Relaxed structures from a DFT study of a free-standing (011) film of 4 cation layers cut from monoclinic (P21/c) Hf0.5Zr0.5O2; Hf and Zr in alternate planes, bare

They can include metastable forms, forms that only their symmetry keeps from distorting, and reference structures, such as a clean host or a free molecule. Many lattices were held, and may come from another functional. Learned potentials proposed many of the starting structures, and made any amorphous part.

A film (4 Hf, 16 O and 4 Zr atoms), relaxed in r2SCAN+rVV10:
24
Lattice="5.1073 0 0 0.8419 7.3607 0 0 0 20.1" pbc="T T F"
O 3.441 0.078 7.01
O 0.837 2.767 7.216
O 1.671 6.32 7.327
Zr 2.161 4.305 7.615
Hf 1.802 0.883 7.698
O 4.093 4.761 8.036
O 3.019 2.472 8.303
Zr 5.065 6.519 8.585
O 0.193 1.021 9.131
Hf 4.759 3.034 9.117
O 1.21 4.558 9.314
O 3.328 7.327 9.425
O 3.58 3.717 10.691
O 5.719 6.441 10.806
Zr 1.313 0.65 11.029
O 0.77 2.681 11.002
Hf 1.841 4.526 11.495
O 3.072 1.176 11.817
O 2.844 6.23 12.068
Zr 4.268 2.806 12.476
Hf 4.759 6.711 12.478
O 5.276 4.742 12.804
O 0.126 0.865 12.927
O 2.614 3.583 13.09
